Relaxed structures from a DFT study of Si on N's site in GaN (P63mc)

They can include metastable forms and reference structures, such as a clean host or a free molecule. Learned potentials proposed many of the starting structures, and made any amorphous part.

A periodic cell (Ga78N77Si, charge +5), relaxed in HSE06:
156
Lattice="11.1438 -2.7574 5.1846 -1.592 -8.2721 10.3692 6.3679 -5.5148 -10.3692" pbc="T T T"
N 7.961 -6.449 -8.375
Ga 6.324 -7.382 -7.816
N 6.333 -7.374 -5.835
N 9.579 -7.365 -5.831
N 12.737 -7.348 -5.8
N 4.741 -4.615 -5.836
Ga 7.951 -6.554 -5.442
Ga 6.361 -9.23 -5.194
Ga 4.745 -6.453 -5.194
Ga 11.163 -6.432 -5.176
Si 8.038 -4.55 -3.702
N 6.385 -9.174 -3.237
N 12.73 -9.186 -3.228
N 15.905 -9.199 -3.237
N 9.532 -9.144 -3.219
N 4.777 -6.433 -3.242
N 11.132 -6.424 -3.231
N 3.214 -3.672 -3.238
N 7.958 -6.187 -3.059
N 6.582 -3.801 -3.058
Ga 4.772 -10.107 -2.603
Ga 7.969 -10.111 -2.594
Ga 11.142 -10.1 -2.598
Ga 14.308 -10.121 -2.595
Ga 6.323 -7.373 -2.62
Ga 12.734 -7.357 -2.593
Ga 15.875 -7.374 -2.634
Ga 9.575 -7.326 -2.572
Ga 4.74 -4.625 -2.617
Ga 7.426 -4.904 -1.418
N 11.164 -10.118 -0.651
N 6.374 -7.321 -0.655
N 4.805 -4.602 -0.653
N 11.129 -4.604 -0.655
N 6.37 -12.864 -0.599
N 4.772 -10.106 -0.644
N 7.965 -10.091 -0.637
N 14.323 -10.115 -0.643
N 9.573 -7.367 -0.628
N 3.195 -7.343 -0.641
N 12.726 -7.35 -0.639
N 3.19 -1.842 -0.631
Ga 4.754 -11.94 -0.025
Ga 7.981 -11.928 -0.035
Ga 11.168 -11.948 -0.011
Ga 14.325 -11.95 -0.003
Ga 6.352 -9.23 -0.011
Ga 9.596 -9.242 0.001
Ga 12.74 -9.193 -0.002
Ga 4.753 -6.445 0.041
Ga 11.161 -6.439 0.025
Ga 14.295 -6.423 -0.008
Ga 3.134 -3.675 0.003
Ga 1.588 -0.936 -0.021
Ga 7.997 -6.782 0.199
Ga 6.085 -3.472 0.201
N 9.565 -14.71 1.944
N 11.162 -11.942 1.939
N 14.338 -11.945 1.949
N 3.171 -9.183 1.949
N 6.366 -9.169 1.936
N 9.568 -9.178 1.945
N 12.744 -9.187 1.949
N 3.19 -3.689 1.948
N 4.764 -11.939 1.991
N 7.982 -11.93 1.965
N 7.965 -6.452 2.024
N 1.585 -6.436 1.955
N 4.773 -6.433 1.972
N 11.157 -6.429 1.963
N 6.351 -3.667 2.026
N 9.55 -3.68 1.967
Ga 6.382 -12.858 2.3
Ga 9.597 -12.871 2.555
Ga 12.749 -12.856 2.591
Ga 4.766 -10.064 2.556
Ga 7.969 -10.063 2.558
Ga 11.158 -10.111 2.59
Ga 14.312 -10.119 2.592
Ga 3.164 -7.352 2.605
Ga 6.335 -7.354 2.645
Ga 9.6 -7.365 2.643
Ga 12.747 -7.362 2.59
Ga 1.586 -4.607 2.597
Ga 4.746 -4.619 2.65
Ga 7.96 -4.596 2.614
Ga 11.166 -4.608 2.62
Ga 3.223 -1.861 2.562
Ga 6.384 -1.799 2.645
N 9.605 -12.883 4.509
N 12.752 -12.866 4.541
N 1.595 -10.11 4.545
N 4.78 -10.08 4.535
N 7.971 -10.052 4.509
N 11.149 -10.109 4.543
N 12.736 -7.359 4.539
N 7.956 -4.596 4.544
N 14.322 -15.627 4.56
N 3.181 -7.351 4.556
N 6.362 -7.35 4.57
N 9.56 -7.343 4.567
N 1.595 -4.595 4.55
N 4.772 -4.597 4.575
N 11.143 -4.597 4.562
N 6.377 -12.862 4.911
Ga 4.668 -11.895 4.925
Ga 8.151 -11.836 5.036
Ga 12.734 -14.694 5.192
Ga 11.188 -11.939 5.182
Ga 14.323 -11.938 5.181
Ga 3.168 -9.172 5.193
Ga 6.377 -9.171 5.194
Ga 9.584 -9.166 5.192
Ga 12.737 -9.195 5.189
Ga 1.59 -6.436 5.191
Ga 4.768 -6.436 5.207
Ga 7.96 -6.429 5.196
Ga 11.148 -6.438 5.195
Ga 3.184 -3.7 5.203
Ga 6.369 -3.677 5.197
Ga 9.541 -3.682 5.182
N 12.723 -14.698 7.14
N 7.904 -11.98 7.055
N 11.12 -11.95 7.135
N 3.213 -9.228 7.147
N 6.368 -9.201 7.138
N 9.536 -9.216 7.14
N 11.141 -6.45 7.142
N 1.595 -6.437 7.15
N 4.771 -6.429 7.149
N 7.957 -6.44 7.14
Ga 9.553 -12.878 7.761
Ga 12.725 -12.862 7.773
Ga 1.601 -10.107 7.779
Ga 4.811 -10.101 7.796
Ga 7.946 -10.104 7.763
Ga 11.141 -10.111 7.779
Ga 0.004 -7.351 7.786
Ga 3.194 -7.357 7.77
Ga 9.54 -7.365 7.773
Ga 6.367 -7.342 7.778
N 4.77 -10.085 9.742
N 7.942 -10.127 9.715
N 11.138 -10.114 9.734
N 6.377 -7.366 9.726
N 9.544 -7.36 9.727
N 3.191 -7.334 9.725
Ga 11.174 -11.938 10.375
Ga 6.373 -9.173 10.395
Ga 9.571 -9.174 10.373
Ga 3.155 -9.137 10.365
Ga 8.166 -11.833 10.469
N 11.148 -11.95 12.33
N 6.373 -9.191 12.333
N 9.555 -9.194 12.327
Ga 7.959 -10.087 12.987

A periodic cell (Ga78N77Si, charge +5), relaxed in HSE06:
156
Lattice="11.1438 -2.7574 5.1846 -1.592 -8.2721 10.3692 6.3679 -5.5148 -10.3692" pbc="T T T"
N 7.96 -6.447 -8.379
Ga 6.367 -7.359 -7.766
N 6.366 -7.354 -5.818
N 9.546 -7.352 -5.828
N 12.741 -7.371 -5.845
N 4.761 -4.592 -5.818
Ga 6.378 -9.161 -5.172
Ga 9.589 -9.157 -5.184
Ga 11.15 -6.479 -5.216
Ga 4.781 -6.43 -5.184
Ga 7.955 -6.431 -5.188
N 11.139 -6.48 -3.265
N 14.331 -6.485 -3.274
N 6.384 -9.198 -3.234
N 9.552 -9.213 -3.235
N 12.726 -9.202 -3.24
N 15.92 -9.207 -3.227
N 4.778 -6.433 -3.238
N 7.963 -6.442 -3.235
N 3.171 -3.656 -3.231
N 6.347 -3.678 -3.238
Ga 4.815 -10.08 -2.591
Ga 7.969 -10.071 -2.556
Ga 11.148 -10.12 -2.582
Ga 14.32 -10.107 -2.604
Ga 9.534 -7.379 -2.592
Ga 12.733 -7.382 -2.602
Ga 15.926 -7.392 -2.575
Ga 6.367 -7.34 -2.593
Ga 4.765 -4.596 -2.592
Ga 7.912 -4.61 -2.607
N 4.794 -10.138 -0.663
N 3.207 -7.361 -0.661
N 7.978 -4.603 -0.656
N 11.193 -4.632 -0.702
N 7.971 -10.116 -0.622
N 11.144 -10.119 -0.624
N 14.32 -10.08 -0.648
N 6.376 -7.363 -0.646
N 9.562 -7.351 -0.641
N 12.73 -7.356 -0.65
N 4.779 -4.603 -0.645
N 3.175 -1.839 -0.625
N 6.381 -12.834 -0.403
Ga 11.144 -11.946 0.02
Ga 14.282 -11.872 -0.016
Ga 3.225 -9.182 -0.043
Ga 6.379 -9.19 0.005
Ga 9.562 -9.186 0.01
Ga 12.728 -9.19 -0.002
Ga 11.151 -6.488 0.026
Ga 14.315 -6.492 0.026
Ga 4.799 -6.433 -0.009
Ga 7.961 -6.444 -0.005
Ga 3.2 -3.677 0.002
Ga 6.366 -3.693 -0.008
Ga 9.531 -3.7 -0.002
Ga 4.738 -11.932 0.08
Ga 8.012 -11.913 0.103
Ga 1.59 -0.959 0.062
N 14.359 -11.975 1.935
N 3.232 -9.178 1.913
N 1.623 -6.43 1.936
N 4.781 -6.439 1.946
N 7.964 -6.44 1.943
N 6.377 -3.689 1.939
N 9.573 -3.705 1.928
N 9.559 -14.721 1.96
N 11.158 -11.957 2.012
N 4.754 -11.943 2
N 7.972 -11.941 2.021
N 6.376 -9.194 1.95
N 9.561 -9.184 1.972
N 12.744 -9.191 1.963
N 11.157 -6.417 1.956
N 3.19 -3.686 1.955
Ga 12.779 -12.902 2.549
Ga 6.358 -12.877 2.599
Ga 9.535 -12.901 2.577
Ga 4.813 -10.11 2.61
Ga 7.96 -10.094 2.601
Ga 11.151 -10.084 2.565
Ga 14.347 -10.109 2.574
Ga 3.213 -7.353 2.569
Ga 6.376 -7.354 2.58
Ga 9.552 -7.335 2.587
Ga 12.74 -7.345 2.596
Ga 1.601 -4.576 2.572
Ga 4.785 -4.601 2.582
Ga 7.954 -4.614 2.584
Ga 11.135 -4.607 2.641
Ga 3.184 -1.852 2.594
Ga 6.371 -1.865 2.577
N 14.357 -15.639 4.528
N 6.349 -12.869 4.546
N 12.771 -12.896 4.545
N 7.93 -10.103 4.549
N 3.179 -7.373 4.533
N 6.373 -7.359 4.535
N 9.554 -7.339 4.541
N 12.743 -7.344 4.542
N 1.584 -4.588 4.538
N 4.771 -4.607 4.541
N 7.966 -4.594 4.534
N 9.536 -12.886 4.573
N 4.736 -10.103 4.553
N 11.145 -10.106 4.636
N 11.145 -4.602 4.574
Ga 11.155 -11.986 4.806
Ga 12.741 -14.762 5.145
Ga 7.918 -11.939 5.144
Ga 9.485 -9.155 5.13
Ga 12.806 -9.161 5.126
Ga 4.76 -11.951 5.183
Ga 3.169 -9.195 5.205
Ga 6.335 -9.183 5.186
Ga 4.829 -6.431 5.186
Ga 7.956 -6.424 5.173
Ga 11.149 -6.438 5.188
Ga 6.373 -3.693 5.176
Ga 9.553 -3.695 5.198
Ga 1.882 -6.263 5.284
N 7.91 -11.937 7.103
N 3.158 -9.193 7.134
N 6.344 -9.189 7.139
N 9.515 -9.18 7.13
N 4.761 -6.442 7.137
N 7.944 -6.433 7.13
N 11.149 -6.444 7.142
N 1.567 -6.46 7.164
Ga 11.141 -10.063 7.298
N -0.012 -9.076 7.362
Ga 9.377 -12.962 7.638
Ga 12.917 -12.971 7.642
N 11.146 -11.942 7.629
Ga 7.917 -10.114 7.735
Ga 9.543 -7.313 7.733
Ga 1.591 -10.111 7.8
Ga 4.758 -10.125 7.767
Ga 3.221 -7.383 7.82
Ga 6.362 -7.353 7.775
Ga 0.093 -7.275 8.154
Si 11.152 -12.235 9.354
N 12.689 -12.908 9.662
N 4.746 -10.126 9.718
N 7.927 -10.135 9.7
N 6.368 -7.359 9.741
N 9.545 -7.284 9.697
N 3.182 -7.354 9.76
Ga 3.166 -9.206 10.381
Ga 6.283 -9.199 10.358
Ga 9.165 -8.935 10.39
Ga 10.875 -10.707 11.092
N 9.646 -9.302 12.241
N 6.4 -9.219 12.306
Ga 7.953 -10.175 12.969

A periodic cell (Ga78N77Si, charge +4, net moment 1 μB), relaxed in HSE06:
156
Lattice="11.1438 -2.7574 5.1846 -1.592 -8.2721 10.3692 6.3679 -5.5148 -10.3692" pbc="T T T"
N 7.959 -6.449 -8.357
Ga 6.307 -7.386 -7.828
N 4.728 -4.608 -5.861
N 6.337 -7.358 -5.845
N 9.582 -7.367 -5.849
N 12.731 -7.355 -5.823
Ga 7.961 -6.502 -5.59
Ga 6.372 -9.199 -5.181
Ga 4.752 -6.433 -5.189
Ga 11.16 -6.436 -5.184
Si 7.946 -4.517 -3.622
N 6.435 -3.68 -3.318
N 12.725 -9.182 -3.234
N 15.897 -9.196 -3.249
N 6.391 -9.138 -3.227
N 9.527 -9.14 -3.228
N 4.792 -6.422 -3.238
N 11.12 -6.422 -3.234
N 3.213 -3.675 -3.237
N 7.954 -6.1 -2.877
Ga 4.78 -10.09 -2.602
Ga 7.96 -10.1 -2.589
Ga 11.138 -10.098 -2.598
Ga 14.305 -10.115 -2.595
Ga 12.726 -7.353 -2.593
Ga 15.871 -7.369 -2.63
Ga 6.34 -7.329 -2.552
Ga 4.791 -4.599 -2.62
Ga 9.575 -7.335 -2.548
Ga 7.938 -4.946 -1.194
N 11.173 -10.138 -0.652
N 4.82 -4.607 -0.664
N 11.101 -4.609 -0.654
N 6.364 -12.878 -0.601
N 4.757 -10.127 -0.648
N 7.962 -10.115 -0.633
N 14.329 -10.105 -0.644
N 6.348 -7.411 -0.607
N 9.599 -7.445 -0.608
N 3.195 -7.344 -0.642
N 12.719 -7.349 -0.641
N 3.188 -1.847 -0.635
Ga 4.741 -11.952 -0.034
Ga 11.169 -11.96 -0.012
Ga 7.978 -11.944 -0.035
Ga 14.329 -11.939 -0.004
Ga 6.34 -9.261 0.005
Ga 9.599 -9.281 0.014
Ga 12.739 -9.194 -0.003
Ga 4.774 -6.452 0.031
Ga 11.144 -6.457 0.034
Ga 14.291 -6.428 -0.008
Ga 3.17 -3.69 -0.013
Ga 1.589 -0.946 -0.022
Ga 6.203 -3.519 0.076
Ga 7.988 -6.822 0.224
N 9.571 -14.713 1.932
N 11.158 -11.951 1.94
N 14.338 -11.938 1.949
N 3.159 -9.184 1.942
N 12.744 -9.19 1.949
N 3.194 -3.697 1.936
N 4.748 -11.943 1.964
N 7.977 -11.944 1.966
N 6.36 -9.198 1.951
N 9.568 -9.205 1.959
N 1.58 -6.436 1.953
N 4.775 -6.441 1.969
N 11.154 -6.438 1.973
N 6.375 -3.681 1.956
N 9.555 -3.677 1.98
N 7.968 -6.499 2.069
Ga 6.362 -12.846 2.289
Ga 3.239 -1.874 2.539
Ga 9.591 -12.88 2.561
Ga 12.75 -12.859 2.586
Ga 4.751 -10.078 2.562
Ga 7.964 -10.081 2.573
Ga 11.163 -10.121 2.596
Ga 14.327 -10.107 2.591
Ga 12.757 -7.363 2.59
Ga 3.164 -7.35 2.595
Ga 1.591 -4.606 2.594
Ga 4.77 -4.617 2.613
Ga 7.959 -4.622 2.595
Ga 11.163 -4.615 2.621
Ga 6.389 -1.825 2.609
Ga 6.33 -7.378 2.65
Ga 9.601 -7.388 2.655
N 9.588 -12.883 4.516
N 12.742 -12.868 4.537
N 1.58 -10.109 4.538
N 4.761 -10.065 4.511
N 7.962 -10.071 4.523
N 11.148 -10.113 4.548
N 12.747 -7.361 4.539
N 3.172 -7.338 4.547
N 1.592 -4.586 4.548
N 7.951 -4.604 4.534
N 14.311 -15.635 4.551
N 6.355 -7.354 4.577
N 9.565 -7.357 4.581
N 4.774 -4.592 4.552
N 11.141 -4.605 4.565
N 6.364 -12.872 4.958
Ga 4.615 -11.859 5.052
Ga 8.107 -11.865 5.065
Ga 12.724 -14.699 5.181
Ga 11.176 -11.942 5.18
Ga 14.319 -11.94 5.175
Ga 3.158 -9.16 5.178
Ga 6.361 -9.179 5.188
Ga 9.575 -9.181 5.199
Ga 12.741 -9.197 5.186
Ga 1.586 -6.427 5.189
Ga 4.765 -6.43 5.196
Ga 7.959 -6.437 5.19
Ga 11.156 -6.449 5.193
Ga 3.184 -3.696 5.192
Ga 6.368 -3.68 5.187
Ga 9.533 -3.688 5.171
N 12.712 -14.698 7.129
N 7.866 -11.963 7.081
N 11.104 -11.949 7.135
N 3.189 -9.199 7.132
N 6.363 -9.186 7.133
N 9.531 -9.213 7.146
N 11.143 -6.452 7.139
N 1.585 -6.425 7.147
N 4.764 -6.42 7.14
N 7.958 -6.433 7.138
Ga 9.531 -12.873 7.757
Ga 12.714 -12.864 7.766
Ga 1.597 -10.11 7.77
Ga 4.789 -10.088 7.759
Ga 7.933 -10.094 7.772
Ga 11.136 -10.109 7.779
Ga 0.001 -7.35 7.783
Ga 9.539 -7.361 7.774
Ga 3.184 -7.346 7.765
Ga 6.363 -7.335 7.77
N 4.768 -10.063 9.707
N 7.967 -10.082 9.723
N 11.136 -10.111 9.735
N 6.384 -7.357 9.72
N 3.189 -7.34 9.722
N 9.558 -7.336 9.73
Ga 11.163 -11.938 10.372
Ga 3.165 -9.152 10.351
Ga 6.371 -9.166 10.376
Ga 9.58 -9.148 10.375
Ga 8.162 -11.791 10.485
N 11.138 -11.951 12.326
N 6.374 -9.19 12.32
N 9.557 -9.182 12.33
Ga 7.957 -10.082 12.983

A periodic cell (Ga78N77Si, charge +3), relaxed in HSE06:
156
Lattice="11.1438 -2.7574 5.1846 -1.592 -8.2721 10.3692 6.3679 -5.5148 -10.3692" pbc="T T T"
N 7.956 -6.438 -8.407
Ga 6.374 -7.362 -7.77
N 12.735 -7.386 -5.859
N 6.372 -7.339 -5.819
N 9.538 -7.348 -5.843
N 4.779 -4.626 -5.826
Ga 9.577 -9.158 -5.178
Ga 6.375 -9.142 -5.155
Ga 11.145 -6.493 -5.24
Ga 4.781 -6.446 -5.177
Ga 7.958 -6.423 -5.187
N 11.132 -6.531 -3.301
N 14.335 -6.537 -3.296
N 6.372 -9.169 -3.206
N 9.555 -9.206 -3.228
N 12.733 -9.23 -3.243
N 15.927 -9.228 -3.236
N 4.769 -6.417 -3.227
N 7.963 -6.429 -3.231
N 6.342 -3.669 -3.238
N 3.161 -3.642 -3.244
Ga 11.142 -10.129 -2.58
Ga 14.328 -10.127 -2.595
Ga 9.528 -7.389 -2.59
Ga 12.731 -7.408 -2.614
Ga 15.935 -7.413 -2.587
Ga 6.361 -7.325 -2.579
Ga 4.755 -4.577 -2.591
Ga 7.91 -4.596 -2.6
Ga 7.968 -10.051 -2.524
Ga 4.775 -10.042 -2.542
N 11.137 -4.771 -0.811
N 12.727 -7.401 -0.66
N 7.992 -4.59 -0.651
N 4.786 -10.093 -0.608
N 7.958 -10.1 -0.587
N 11.137 -10.135 -0.621
N 14.325 -10.103 -0.639
N 9.535 -7.387 -0.638
N 3.19 -7.338 -0.642
N 6.367 -7.339 -0.628
N 4.779 -4.587 -0.641
N 3.178 -1.828 -0.649
N 6.369 -12.826 -0.491
Ga 11.149 -11.964 0.024
Ga 14.305 -11.91 0.01
Ga 3.214 -9.161 -0.02
Ga 6.374 -9.168 0.03
Ga 9.556 -9.206 0.028
Ga 12.727 -9.221 0.003
Ga 11.134 -6.533 0.002
Ga 14.324 -6.536 0.005
Ga 4.784 -6.418 0.008
Ga 7.964 -6.434 0.001
Ga 3.191 -3.664 -0.008
Ga 6.38 -3.682 -0.008
Ga 9.592 -3.698 -0.023
Ga 1.592 -0.92 0.019
Ga 4.747 -11.925 0.053
Ga 7.987 -11.928 0.064
N 3.232 -9.168 1.929
N 11.152 -6.4 1.939
N 3.182 -3.686 1.946
N 6.374 -3.692 1.94
N 9.575 -3.675 1.917
N 9.549 -14.718 1.956
N 11.149 -11.954 2.003
N 4.755 -11.941 1.989
N 7.967 -11.939 2.004
N 14.325 -11.928 1.966
N 6.379 -9.18 1.976
N 9.567 -9.18 1.987
N 12.727 -9.179 1.967
N 1.596 -6.438 1.962
N 4.763 -6.438 1.966
N 7.962 -6.433 1.952
Ga 6.359 -12.872 2.589
Ga 9.54 -12.889 2.581
Ga 12.76 -12.885 2.575
Ga 4.814 -10.107 2.61
Ga 7.965 -10.092 2.603
Ga 11.149 -10.1 2.593
Ga 14.328 -10.085 2.589
Ga 3.187 -7.348 2.613
Ga 6.369 -7.341 2.601
Ga 9.557 -7.326 2.593
Ga 12.729 -7.332 2.589
Ga 1.592 -4.573 2.593
Ga 4.778 -4.596 2.589
Ga 7.972 -4.597 2.577
Ga 11.167 -4.554 2.574
Ga 6.367 -1.86 2.565
Ga 3.174 -1.848 2.58
N 14.347 -15.647 4.545
N 6.349 -12.861 4.54
N 9.553 -7.343 4.548
N 12.736 -7.343 4.541
N 4.763 -4.609 4.545
N 7.97 -4.602 4.531
N 11.16 -4.592 4.528
N 1.595 -4.531 4.547
N 9.534 -12.886 4.576
N 12.761 -12.894 4.572
N 4.736 -10.098 4.558
N 7.938 -10.092 4.554
N 11.143 -10.123 4.629
N 3.097 -7.351 4.57
N 6.347 -7.351 4.555
Ga 11.148 -11.999 4.966
Ga 12.737 -14.778 5.135
Ga 7.916 -11.929 5.143
Ga 4.756 -11.951 5.18
Ga 3.134 -9.206 5.18
Ga 6.338 -9.182 5.2
Ga 9.508 -9.163 5.154
Ga 12.774 -9.16 5.153
Ga 4.768 -6.437 5.202
Ga 7.95 -6.431 5.184
Ga 11.147 -6.421 5.18
Ga 6.371 -3.708 5.172
Ga 9.563 -3.698 5.183
Ga 1.675 -6.243 5.314
N 7.901 -11.927 7.096
N 3.16 -9.181 7.122
N 9.544 -9.195 7.148
N 7.96 -6.452 7.139
N 4.772 -6.449 7.149
N 11.148 -6.443 7.136
N 6.366 -9.196 7.155
N 1.619 -6.382 7.255
Ga 11.143 -10.118 7.423
N 11.142 -12.046 7.488
Ga 9.34 -13.015 7.592
Ga 12.942 -13.022 7.606
Ga 1.567 -10.068 7.766
Ga 4.76 -10.11 7.77
Ga 7.95 -10.11 7.785
Ga 3.2 -7.356 7.823
Ga 6.368 -7.357 7.788
Ga 9.557 -7.329 7.777
Ga 0.001 -7.205 8.006
Si 11.136 -12.374 9.293
N 12.73 -13.039 9.57
N 4.788 -10.113 9.725
N 8.045 -10.11 9.744
N 6.378 -7.363 9.748
N 9.552 -7.281 9.733
N 3.188 -7.36 9.77
Ga 3.185 -9.203 10.372
Ga 6.37 -9.203 10.37
Ga 9.467 -8.998 10.483
Ga 11.144 -10.775 10.757
N 6.376 -9.203 12.321
N 11.143 -11.756 12.419
N 9.528 -9.134 12.422
Ga 7.955 -10.124 12.976

A periodic cell (Ga78N77Si, charge +2, net moment 1 μB), relaxed in HSE06:
156
Lattice="11.1438 -2.7574 5.1846 -1.592 -8.2721 10.3692 6.3679 -5.5148 -10.3692" pbc="T T T"
N 7.952 -6.443 -8.416
Ga 6.376 -7.375 -7.767
N 12.734 -7.385 -5.857
N 6.372 -7.365 -5.816
N 9.536 -7.356 -5.845
N 4.782 -4.636 -5.831
Ga 6.375 -9.186 -5.15
Ga 9.576 -9.172 -5.176
Ga 4.782 -6.459 -5.178
Ga 11.14 -6.494 -5.242
Ga 7.954 -6.436 -5.189
N 11.132 -6.536 -3.302
N 14.34 -6.547 -3.296
N 3.16 -3.638 -3.253
N 6.371 -9.169 -3.201
N 9.56 -9.2 -3.225
N 12.74 -9.232 -3.242
N 15.932 -9.238 -3.239
N 4.766 -6.415 -3.226
N 7.961 -6.431 -3.232
N 6.34 -3.668 -3.241
Ga 11.144 -10.127 -2.579
Ga 14.333 -10.134 -2.591
Ga 9.528 -7.39 -2.59
Ga 12.733 -7.411 -2.614
Ga 15.943 -7.421 -2.595
Ga 6.359 -7.329 -2.581
Ga 4.75 -4.572 -2.596
Ga 7.907 -4.597 -2.599
Ga 7.971 -10.051 -2.522
Ga 4.766 -10.039 -2.539
N 11.146 -4.764 -0.818
N 12.728 -7.404 -0.662
N 7.989 -4.592 -0.652
N 3.162 -1.827 -0.671
N 4.787 -10.085 -0.6
N 7.959 -10.09 -0.579
N 11.135 -10.129 -0.621
N 14.323 -10.109 -0.636
N 9.538 -7.383 -0.638
N 3.185 -7.334 -0.634
N 6.368 -7.336 -0.63
N 4.776 -4.585 -0.647
N 6.367 -12.831 -0.533
Ga 11.143 -11.958 0.027
Ga 4.754 -11.927 0.03
Ga 7.977 -11.929 0.045
Ga 14.305 -11.923 0.018
Ga 3.212 -9.16 -0.018
Ga 6.374 -9.165 0.033
Ga 9.557 -9.201 0.034
Ga 12.727 -9.224 0.007
Ga 11.138 -6.525 -0.003
Ga 14.326 -6.535 -0.005
Ga 4.784 -6.415 0.003
Ga 7.966 -6.431 0
Ga 3.186 -3.661 -0.016
Ga 6.377 -3.679 -0.013
Ga 1.585 -0.914 0.003
N 3.237 -9.171 1.93
N 11.154 -6.394 1.934
N 3.182 -3.69 1.942
N 6.375 -3.689 1.937
N 9.568 -3.665 1.912
N 9.539 -14.717 1.955
N 4.76 -11.947 1.976
N 7.965 -11.941 1.996
N 11.143 -11.95 1.999
N 14.312 -11.918 1.976
N 6.383 -9.179 1.979
N 9.571 -9.178 1.991
N 12.722 -9.176 1.969
N 1.594 -6.455 1.983
N 4.777 -6.433 1.956
N 7.971 -6.431 1.951
Ga 11.18 -4.53 2.54
Ga 6.36 -12.877 2.583
Ga 9.542 -12.884 2.588
Ga 12.746 -12.876 2.59
Ga 4.817 -10.113 2.606
Ga 7.97 -10.094 2.604
Ga 11.148 -10.106 2.61
Ga 14.321 -10.08 2.595
Ga 3.209 -7.348 2.618
Ga 6.379 -7.338 2.601
Ga 9.565 -7.326 2.597
Ga 12.728 -7.329 2.588
Ga 1.598 -4.587 2.61
Ga 4.781 -4.595 2.588
Ga 7.977 -4.594 2.574
Ga 3.169 -1.852 2.578
Ga 6.358 -1.857 2.565
N 14.342 -15.65 4.548
N 6.348 -12.872 4.535
N 12.736 -7.353 4.544
N 4.778 -4.603 4.544
N 7.976 -4.606 4.531
N 11.161 -4.594 4.51
N 9.538 -12.887 4.58
N 12.753 -12.89 4.584
N 4.739 -10.107 4.552
N 7.946 -10.098 4.557
N 11.144 -10.136 4.625
N 6.386 -7.353 4.551
N 9.568 -7.354 4.553
N 3.214 -7.346 4.557
N 1.611 -4.559 4.559
Ga 12.737 -14.776 5.135
Ga 11.145 -12.003 5.068
Ga 7.916 -11.936 5.142
Ga 4.757 -11.954 5.176
Ga 3.135 -9.187 5.168
Ga 6.341 -9.184 5.193
Ga 9.525 -9.179 5.175
Ga 12.758 -9.172 5.175
Ga 4.813 -6.435 5.201
Ga 7.972 -6.436 5.188
Ga 11.155 -6.421 5.18
Ga 6.38 -3.705 5.173
Ga 9.568 -3.701 5.176
Ga 1.727 -6.312 5.309
N 7.896 -11.932 7.095
N 3.159 -9.173 7.111
N 6.355 -9.193 7.144
N 7.969 -6.459 7.144
N 11.151 -6.456 7.141
N 9.548 -9.214 7.169
N 4.786 -6.444 7.152
N 1.644 -6.359 7.277
N 11.144 -12.074 7.41
Ga 9.337 -13.02 7.59
Ga 12.95 -13.031 7.601
Ga 11.144 -10.128 7.551
Ga 1.547 -10.044 7.727
Ga 4.747 -10.105 7.764
Ga 7.929 -10.11 7.791
Ga 6.371 -7.357 7.792
Ga 3.203 -7.347 7.822
Ga 9.559 -7.344 7.799
Ga -0.002 -7.213 7.937
Si 11.142 -12.357 9.273
N 12.727 -13.042 9.559
N 4.75 -10.113 9.72
N 7.927 -10.102 9.733
N 9.537 -7.308 9.75
N 3.187 -7.359 9.772
N 6.365 -7.356 9.75
Ga 7.998 -11.947 10.338
Ga 3.16 -9.202 10.367
Ga 6.324 -9.196 10.372
Ga 9.419 -9.068 10.479
Ga 11.144 -10.657 10.607
N 11.138 -11.749 12.322
N 6.357 -9.193 12.328
N 9.498 -9.108 12.447
Ga 7.947 -10.112 12.976
